Relaxed structures: amorphous Sc49Hf36La15 oxide

A learned potential made each cell by melting and quenching, and DFT then relaxed it at 0 K.

A cell of the glass, with its volume free (Hf13La6O62Sc18), relaxed in r2SCAN+rVV10:
99
Lattice="10.7774 0 0 0 10.7774 0 0 0 10.7774" pbc="T T T"
O 0.913 8.865 0.251
O 3.604 7.417 0.361
O 9.155 4.58 0.505
Hf 5.428 6.204 0.53
Hf 5.951 0.511 0.627
Sc 2.926 2.758 0.645
O 3.9 4.804 0.79
O 7.73 10.553 0.864
Hf 8.924 1.463 0.983
O 8.801 7.278 1.021
O 6.692 4.665 1.071
O 1.371 6.15 1.152
Sc 0.24 4.278 1.338
O 2.202 1.062 1.39
O 4.738 9.874 1.533
O 4.805 1.909 1.676
O 10.25 0.124 1.759
Hf 1.859 8.226 1.84
O 10.168 2.615 2.09
Hf 8.203 5.762 2.098
O 6.333 6.95 2.184
O 1.92 3.544 2.357
Sc 2.882 5.313 2.462
La 9.022 9.103 2.503
Sc 3.602 0.406 2.699
Sc 0.764 1.191 2.783
O 7.755 2.02 2.845
O 0.255 7.853 2.839
Sc 5.812 3.314 3
O 3.525 7.378 3.006
Hf 5.359 8.544 3.023
O 9.938 4.958 3.091
O 1.971 9.902 3.17
O 6.917 9.705 3.416
O 7.296 4.568 3.637
O 4.331 4.586 3.721
Hf 9.012 3.222 3.942
O 8.606 7.014 3.942
O 2.977 1.524 4.231
O 1.863 5.724 4.19
Sc -0.001 6.539 4.295
O 4.375 9.9 4.309
O 0.055 2.364 4.449
Sc 7.483 0.437 4.67
O 5.896 2.198 4.714
O 9.382 10.502 4.729
O 5.642 7.414 4.808
Sc 3.854 6.29 4.908
La 1.99 3.515 5.063
Hf 7.279 6.119 5.236
Hf 2.347 9.617 5.225
O 0.865 8.193 5.45
O 8.415 2.049 5.609
Sc 4.381 1.385 5.723
O 8.559 4.546 5.766
O 1.232 0.134 6.136
Sc 10.354 1.208 6.097
O 3.282 7.938 6.056
Sc 5.341 9.002 6.208
O 5.83 5.032 6.332
O 10.711 6.032 6.303
O 6.936 10.227 6.35
Sc 6.847 3.193 6.469
O 2.978 5.342 6.546
La 9.525 8.855 6.587
O 7.77 7.266 6.719
O 3.945 10.463 6.708
O 3.099 2.433 6.97
Hf 1.618 6.981 7.117
O 0.33 3.098 7.166
O 5.679 1.834 7.436
Sc 9.743 4.654 7.426
O 9.746 0.145 7.663
Sc 4.575 5.65 7.856
O 5.389 7.912 7.901
O 8.024 3.228 8.193
O 0.585 8.333 8.188
Sc 3.972 0.844 8.419
Hf 1.947 3.432 8.43
La 7.723 0.71 8.522
O 0.988 5.49 8.631
O 3.154 7.034 8.685
Sc 7.249 7.328 8.724
O 8.682 5.701 8.907
O 3.593 4.416 9.027
O 8.659 8.651 8.954
O 2.983 10.006 9.197
O 6.092 5.457 9.429
O 2.552 1.812 9.511
Hf 4.277 8.569 9.544
La 0.724 10.622 9.484
O 5.47 10.697 9.59
O 9.755 1.423 10.012
Hf 7.635 4.17 9.959
La 10.261 7.184 10.005
Sc 2.492 5.753 10.194
O 6.048 7.893 10.378
O 1.416 3.829 10.495
O 7.134 2.161 10.654

A cell of the glass, with its volume free (Hf14La5O64Sc19), relaxed in r2SCAN+rVV10:
102
Lattice="10.9769 0 0 0 10.9769 0 0 0 10.9769" pbc="T T T"
Sc 2.865 10.287 0.122
O 8.493 0.566 0.194
Sc 5.268 7.065 0.339
O 9.936 9.13 0.297
O 3.102 6.289 0.362
O 1.238 3.679 0.677
Hf 3.085 4.306 0.716
O 6.062 5.218 0.784
Hf 10.414 4.918 0.865
La 7.771 9.466 1.092
Hf 5.304 1.361 1.438
O 0.058 1.218 1.531
Sc 9.049 2.044 1.457
O 1.799 9.038 1.503
O 0.628 6.347 1.61
O 8.891 6.02 1.739
Hf 0.141 10.109 1.652
O 4.185 3.096 1.798
O 3.944 10.799 1.85
O 7.117 2.708 1.979
O 4.399 7.932 1.975
Hf 2.496 7.166 2.212
O 9.972 3.627 2.357
Sc 7.352 4.758 2.41
O 6.468 0.014 2.467
O 2.977 5.196 2.809
Sc 10.21 7.107 2.943
O 9.627 9.054 2.891
O 6.733 8.4 2.983
Hf 5.033 9.525 3.088
O 8.906 1.01 3.258
O 5.118 1.787 3.562
La 0.528 2.352 3.742
Hf 4.196 3.76 3.742
O 5.82 5.065 3.684
O 0.636 10.485 3.659
O 1.145 7.446 3.807
Hf 7.137 1.932 3.983
O 8.092 3.699 4.277
O 3.61 8.379 4.334
O 2.72 2.661 4.545
O 9.061 6.529 4.539
Sc 9.66 10.642 4.478
Sc 7.649 7.955 4.641
O 0.163 4.4 4.847
Sc 1.711 9.172 4.804
O 5.568 10.153 5.085
O 10.687 1.054 5.513
O 5.775 3.059 5.468
Hf 9.288 4.716 5.578
La 1.663 5.911 5.614
O 8.484 9.439 5.639
Sc 5.844 5.182 5.731
O 7.745 1.2 5.768
O 3.81 4.988 5.804
O 6.083 7.251 5.776
La 4.096 1.258 5.861
Hf 4.664 8.673 6.128
O 2.994 10.19 6.086
O 1.179 8.17 6.44
O 7.592 5.144 6.678
Sc 7.348 10.603 6.874
O 9.213 3.09 6.984
Sc 7.085 2.836 7.072
O 10.243 5.462 7.278
Sc 10.244 1.275 7.378
O 6.162 9.163 7.606
O 3.277 2.41 7.695
O 3.733 8.247 7.839
Sc 2.083 9.605 7.821
O 6.019 1.058 7.923
O 5.6 4.127 7.878
Sc 3.602 4.34 7.878
O 0.424 10.698 7.964
O 2.124 5.806 8.094
La 7.433 7.101 8.284
O 8.754 0.011 8.405
Sc 0.175 6.772 8.456
O 9.55 8.068 8.556
O 0.102 2.46 8.828
Hf 9.533 4.03 8.874
O 7.721 2.933 9.042
O 3.459 10.724 9.021
Sc 4.157 1.676 9.328
O 1.215 8.375 9.278
Sc 5.168 9.537 9.336
O 5.087 6.239 9.389
Sc 3.088 7.096 9.375
Hf 10.355 9.68 9.363
O 7.95 5.311 9.569
Sc 7.26 1.105 9.72
O 3.86 3.917 9.897
Hf 6.151 4.338 9.876
O 10.673 5.465 9.877
O 6.631 8.281 10.374
O 3.896 8.61 10.516
O 5.774 2.407 10.59
O 0.822 10.782 10.641
Hf 0.781 1.908 10.67
O 5.707 10.962 10.675
O 9.75 3.17 10.811
O 2.787 1.542 10.856

A cell of the glass, with its volume free (Hf13La6O62Sc18), relaxed in r2SCAN+rVV10:
99
Lattice="10.935 0 0 0 10.935 0 0 0 10.935" pbc="T T T"
O 4.546 2.718 0.406
O 0.948 8.749 0.39
O 3.257 0.126 0.533
O 7.995 9.855 0.507
O 6.072 7.997 0.554
O 7.274 5.457 0.653
Sc 10.037 9.402 0.665
O 0.929 2.214 0.756
O 7.704 2.424 0.794
O 3.991 6.029 0.795
O 10.368 5.274 0.852
Sc 4.614 9.604 1.012
Hf 2.284 7.327 1.13
Hf 8.844 6.346 1.619
O 5.881 4.026 1.979
Sc 5.658 6.061 1.971
O 3.117 8.85 2.24
O 10.369 10.529 2.241
La 1.681 0.18 2.29
O 2.821 3.751 2.294
Sc 7.337 8.958 2.334
La 0.306 3.706 2.417
O 9.453 8.151 2.362
Hf 4.457 2.603 2.539
Sc 7.719 3.373 2.813
O 5.697 9.927 2.767
O 1.91 6.411 2.885
O 9.118 4.941 3.013
O 7.134 7.043 3.013
O 3.693 0.986 3.488
O 0.635 1.734 3.644
O 6.34 2.021 3.615
O 4.609 6.228 3.699
Sc 10.025 9.462 3.842
Sc 2.976 4.974 3.964
O 8.053 9.904 4.007
O 7.012 4.616 4.324
Sc 6.427 0.065 4.371
O 9.302 2.932 4.355
La 3.121 8.172 4.403
O 1.167 9.713 4.374
O 4.257 3.361 4.52
O 1.214 4.122 4.832
Sc 6.234 6.511 4.941
Sc 8.942 4.901 5.16
O 10.367 6.473 5.312
Hf 0.062 2.439 5.381
Sc 3.666 1.488 5.465
Hf 6.195 3.17 5.519
O 5.235 8.083 5.677
O 2.699 6.144 5.768
O 4.979 10.754 5.884
O 1.806 1.301 6.048
O 7.111 1.304 5.975
O 10.139 9.525 6.125
Hf 1.088 10.404 6.324
O 5.465 5.106 6.412
Hf 0.874 5.478 6.423
O 7.89 6.463 6.355
O 7.736 3.795 6.7
O 10.308 4.066 6.691
Sc 9.504 7.693 6.728
O 2.634 9.201 6.709
O 10.186 1.256 6.845
O 4.892 2.343 6.887
Hf 4.697 9.126 7.28
Sc 3.791 5.509 7.445
Hf 6.117 0.822 7.646
O 0.103 6.882 7.821
Sc 9.038 2.766 7.876
Sc 6.894 5.3 7.864
O 2.031 4.825 8.012
Sc 9.624 10.598 8.089
O 3.977 7.379 8.223
O 6.453 9.66 8.214
O 8.987 8.75 8.448
O 0.715 10.403 8.367
O 4.249 10.909 8.368
O 8.067 0.963 8.54
O 6.641 6.959 8.992
La 1.731 8.328 9.053
O 10.459 3.048 9.278
O 7.894 4.177 9.259
O 6.065 2.03 9.413
O 2.501 2.094 9.448
O 5.003 4.867 9.353
La 10.244 5.398 9.612
Hf 7.52 8.484 9.811
Sc 0.574 1.509 9.903
Hf 4.157 1.11 10.034
Sc 4.872 6.921 10.091
O 9.811 0.2 10.216
O 1.582 6.246 10.419
La 2.694 4.12 10.55
Hf 7.678 0.79 10.587
O 3.547 8.364 10.603
Hf 6.388 3.77 10.696
O 9.044 7.467 10.737
O 5.826 10.903 10.841

A cell of the glass, with its volume free (Hf14La6O64Sc18), relaxed in r2SCAN+rVV10:
102
Lattice="10.9878 0 0 0 10.9878 0 0 0 10.9878" pbc="T T T"
O 5.329 1.139 0.169
Hf 1.292 10.292 0.246
O 10.669 9.12 0.28
Hf 6.336 9.079 0.37
O 7.973 7.978 0.508
La 9.206 2.246 0.626
O 10.747 5.952 0.567
O 7.678 10.619 0.594
Hf 3.601 1.975 0.949
O 4.933 7.779 0.966
O 2.744 6.474 1.114
O 5.208 4.56 1.155
Hf 8.894 6.212 1.172
O 2.568 0.421 1.457
O 2.392 3.428 1.76
Sc 9.248 9.599 1.806
Sc 0.817 7.234 1.868
O 1.603 9.133 2.072
O 5.577 9.975 2.086
Hf 6.628 0.788 2.235
Sc 3.554 9.505 2.203
O 7.332 2.778 2.313
O 10.227 3.424 2.297
O 9.848 7.661 2.329
Sc 4.401 6.401 2.351
O 8.649 0.672 2.549
O 4.807 1.91 2.675
Sc 5.638 3.669 2.873
O 8.334 5.445 2.989
Hf 1.005 3.676 3.18
O 1.036 5.754 3.224
O 10.497 10.243 3.248
O 6.361 7.163 3.298
O 3.898 8.008 3.524
O 8.06 9.218 3.536
Sc 8.686 3.481 3.839
O 4.509 5.075 3.926
Sc 8.606 7.306 3.901
Sc 1.277 10.757 3.902
O 1.073 1.837 3.978
Sc 6.031 9.05 3.988
O 3.405 10.475 4.064
O 6.584 0.229 4.23
Hf 9.042 10.902 4.466
Sc 6.309 5.875 4.802
O 6.866 3.927 4.93
O 10.306 4.12 4.883
O 10.235 7.354 4.981
O 9.008 1.838 5.157
O 1.702 3.984 5.204
Sc 0.451 5.835 5.185
Sc 3.207 8.66 5.34
O 1.319 9.309 5.318
O 10.964 0.404 5.661
La 4.763 0.644 5.722
Sc 3.395 4.881 5.787
O 7.675 7.062 5.762
O 5.249 9.015 5.837
Hf 0.22 2.461 5.859
O 2.364 6.713 5.885
O 4.278 3.019 6.318
O 8.806 9.953 6.311
O 5.21 5.632 6.464
Sc 9.483 7.95 6.69
O 3.039 10.227 6.895
Hf 6.139 3.723 6.957
Hf 0.977 10.33 7.091
Sc 8.755 0.99 7.247
O 6.833 1.861 7.165
O 1.604 1.843 7.344
O 10.892 5.981 7.252
O 10.003 2.657 7.555
Hf 1.677 6.784 7.843
La 6.196 7.365 7.796
O 0.314 8.54 7.784
O 2.573 4.794 7.896
O 7.189 4.95 8.106
Sc 3.284 2.856 8.184
O 10.4 0.167 8.267
O 4.524 0.804 8.311
O 3.412 8.023 8.332
O 8.499 7.583 8.413
La 9.364 4.814 8.689
Hf 3.679 10.039 8.831
O 7.783 0.197 8.867
O 5.209 3.307 8.86
Sc 0.465 1.699 9.119
O 1.768 10.708 9.205
Hf 6.271 1.416 9.309
O 5.57 9.245 9.517
La 9.256 9.49 9.469
O 5.143 6.229 9.682
O 1.769 6.673 9.804
O 10.734 3.386 10.038
O 2.636 2.48 10.127
O 7.468 2.777 10.104
Sc 6.208 4.566 10.255
Hf 3.636 7.331 10.393
O 8.073 5.181 10.728
La 1.571 4.598 10.812
O 3.168 9.328 10.803
O 10.98 0.811 10.965

A cell of the glass, with its volume free (Hf14La5O64Sc19), relaxed in r2SCAN+rVV10:
102
Lattice="10.9659 0 0 0 10.9659 0 0 0 10.9659" pbc="T T T"
Hf 3.174 7.204 0.019
O 10.329 8.604 0.026
Sc 8.274 9.057 0.036
Sc 8.329 3.937 0.348
O 3.562 9.245 0.255
O 6.257 9.919 0.287
O 10.442 2.804 0.582
Hf 4.493 3.579 0.653
O 9.935 5.429 0.928
Hf 6.93 0.863 0.972
Hf 0.725 4.425 1.051
O 1.733 6.339 1.157
O 5.023 7.219 1.235
O 8.759 10.83 1.242
O 5.105 1.754 1.331
O 2.528 3.257 1.337
O 7.398 5.571 1.277
O 0.46 10.788 1.264
Sc 2.15 1.04 1.719
Hf 9.907 1.385 1.907
O 7.972 2.418 1.887
Sc 4.88 9.367 1.882
O 8.549 8.338 1.982
Hf 10.516 9.063 2.102
O 4.809 4.471 2.439
Hf 8.784 6.277 2.623
O 3.443 10.657 2.62
O 6.26 10.76 2.73
O 10.56 7.202 2.867
O 0.577 1.536 3.019
O 0.983 4.58 3.125
Hf 5.166 6.408 3.147
Sc 1.453 6.713 3.163
Sc 2.946 3.953 3.346
O 1.528 8.748 3.253
O 9.308 4.315 3.413
Sc 4.828 1.1 3.485
O 4.499 8.335 3.549
O 7.055 6.852 3.571
O 3.223 6.018 3.665
O 3.092 2.033 3.791
O 10.104 9.963 3.846
Sc 7.86 2.999 3.914
O 9.062 1.386 3.963
O 5.991 2.405 4.425
Hf 2.981 9.543 4.43
La 7.777 10.143 4.407
Hf 10.893 0.793 4.857
O 9.312 6.317 4.914
Hf 10.623 4.671 5.04
O 4.698 10.598 5.026
O 1.774 0.06 5.319
O 5.263 5.847 5.263
O 1.032 6.162 5.257
O 0.418 2.645 5.542
O 3.309 3.992 5.47
O 7.517 4.293 5.496
Sc 7.325 6.427 5.533
Sc 3.132 6.032 5.709
Sc 5.476 3.8 5.822
La 10.47 8.152 5.789
Sc 2.49 2.19 5.886
O 7.925 8.411 5.936
O 2.885 8.184 5.987
O 9.845 10.71 6.276
O 7.152 0.271 6.504
O 4.134 1.606 6.882
Hf 5.291 10.911 6.89
O 10.151 4.603 6.997
Sc 8.147 4.341 7.528
O 7.44 6.238 7.536
O 6.112 3.743 7.662
O 3.227 5.945 7.696
O 5.52 9.066 7.747
O 8.569 2.296 7.828
Hf 8.805 0.342 7.882
O 9.84 7.993 7.94
O 2.05 2.755 7.981
Sc 3.382 7.971 7.953
Sc 7.701 8.148 7.989
O 3.223 10.108 8.546
La 10.749 2.898 8.772
O 10.565 0.563 8.869
Sc 3.256 1.323 8.886
Sc 2.889 4.448 8.946
O 5.354 0.604 8.996
O 7.994 9.917 9.088
Sc 6.18 2.547 9.162
O 8.947 4.504 9.49
O 1.929 7.711 9.456
La 10.316 6.53 9.649
O 4.723 7.587 9.573
O 4.151 2.924 9.665
Hf 4.971 9.65 9.702
O 1.104 4.649 9.968
O 7.69 7.395 10.045
La 1.024 10.053 9.964
O 7.613 1.808 10.346
O 2.317 0.947 10.622
O 6.281 4.075 10.632
O 3.898 5.328 10.596
Sc 6.193 6.206 10.708

A cell of the glass, with its volume free (Hf13La6O62Sc18), relaxed in r2SCAN+rVV10:
99
Lattice="10.9956 0 0 0 10.9956 0 0 0 10.9956" pbc="T T T"
O 7.941 2.605 0.099
O 1.445 7.639 0.131
Sc 4.338 0.013 0.278
La 3.162 3.079 0.343
O 6.726 8.446 0.439
Sc 0.459 5.954 0.629
O 3.334 9.213 0.608
O 10.832 1.911 0.793
Sc 4.82 7.944 1.309
O 7.923 0.187 1.445
O 0.108 9.542 1.455
Sc 10.048 0.274 1.64
O 7.328 4.942 1.595
O 4.632 1.653 1.655
O 10.169 4.761 1.658
Sc 8.787 6.163 2.037
Hf 1.899 8.81 1.963
O 5.235 10.059 2.043
La 6.983 2.604 2.207
Hf 7.181 9.449 2.153
Sc 10.942 3.136 2.429
O 1.943 3.432 2.352
O 0.605 7.046 2.513
O 3.309 7.326 2.641
O 8.762 8.221 2.645
O 2.465 10.753 2.667
O 6.109 7.523 2.915
O 9.17 2.073 2.952
Hf 4.271 0.465 3.313
O 10.457 10.725 3.718
Sc 10.404 8.566 3.888
Hf 1.789 6.465 4.048
O 5.93 1.528 4.055
O 3.431 4.98 4.056
O 8.768 6.027 4.102
Sc 4.669 6.584 4.076
O 1.434 8.947 4.065
O 7.215 9.808 4.142
O 0.61 1.98 4.239
Hf 2.244 3.337 4.436
O 0.675 4.683 4.382
Hf 1.381 0.017 4.504
Sc 7.628 7.748 4.524
O 3.038 1.462 4.65
Sc 9.691 1.491 4.744
O 4.589 10.193 4.885
O 0.227 7.005 5.204
Hf 6.443 0.167 5.428
O 3.191 7.296 5.359
O 5.982 7.103 5.52
O 9.178 8.569 5.502
O 9.497 3.323 5.635
Hf 9.993 5.295 5.57
O 8.34 0.709 6.005
Sc 4.459 8.621 6.366
O 0.665 10.639 6.35
O 2.451 3.713 6.488
O 8.386 5.468 6.88
O 6.033 1.65 7.024
O 6.079 9.872 6.971
La 1.154 8.003 7.126
Sc 6.546 6.227 7.24
Sc 4.204 2.995 7.302
La 8.011 3.012 7.397
O 10.95 5.587 7.448
La 8.911 9.803 7.456
O 5.62 4.461 7.594
O 3.06 9.2 7.579
O 3.679 1.132 7.832
O 5.03 7.354 8.033
O 7.742 7.822 8
Hf 1.497 4.516 8.309
Hf 5.345 0.185 8.385
La 1.581 0.602 8.473
O 0.492 2.725 8.56
O 10.237 8.1 8.595
Sc 9.13 6.339 8.713
O 2.453 6.399 8.653
O 9.005 1.511 8.903
O 3.331 3.803 8.944
Sc 4.521 5.518 9.242
O 7.256 10.15 9.16
O 8.92 4.384 9.381
O 1.249 9.501 9.396
O 6.878 6.137 9.472
Hf 6.309 8.23 9.457
O 4.716 9.655 9.595
Sc 3.021 8.313 9.664
O 5.853 1.052 10.131
Sc 10.213 3.013 10.108
O 0.922 4.493 10.346
Hf 7.919 0.669 10.357
O 2.843 0.996 10.516
O 4.531 7.11 10.54
Hf 10.74 8.76 10.506
O 9.606 10.443 10.605
Sc 7.146 4.522 10.657
O 5.178 4.275 10.758
O 9.774 6.915 10.979
